Relaxed structures: Ccce AuSn4(001) on P-3m1 La2O3(0001)

1 cell of AuSn4(001) on 3 of La2O3(0001), with [110] along [1-100]; the film is strained by +4.0% and −0.3% in the plane and −1.7% along its normal. The learned potential PET-MAD placed the film on the substrate, for up to three pairs of terminations. DFT then relaxed up to 6 Å on each side of the interface, with the rest of the substrate held and the rest of the film rigid, and the same atoms of each slab alone.

The strained slab of Ccce AuSn4(001) alone (4 Au and 16 Sn atoms), relaxed in r2SCAN+rVV10:
20
Lattice="0 6.7967 0 -5.8861 -3.3984 0 0 0 25.6" pbc="T T F"
Sn -4.328 -2.199 7.134
Sn -0.544 3.494 7.171
Au -5.397 2.364 8.324
Sn -2.294 -0.898 8.931
Sn -2.616 2.232 8.949
Sn -5.127 -2.439 10.251
Sn -5.676 0.402 10.28
Au -2.462 4.082 11.199
Sn -1.255 -0.259 12.257
Sn -3.662 1.628 12.26
Sn -4.2 -1.96 13.359
Sn -0.721 3.331 13.362
Au -5.404 2.383 14.403
Sn -2.179 -0.745 15.36
Sn -2.742 2.117 15.363
Sn -5.23 -2.559 16.667
Sn -5.569 0.545 16.674
Au -2.458 4.086 17.32
Sn -1.365 -0.468 18.462
Sn -3.53 1.839 18.466
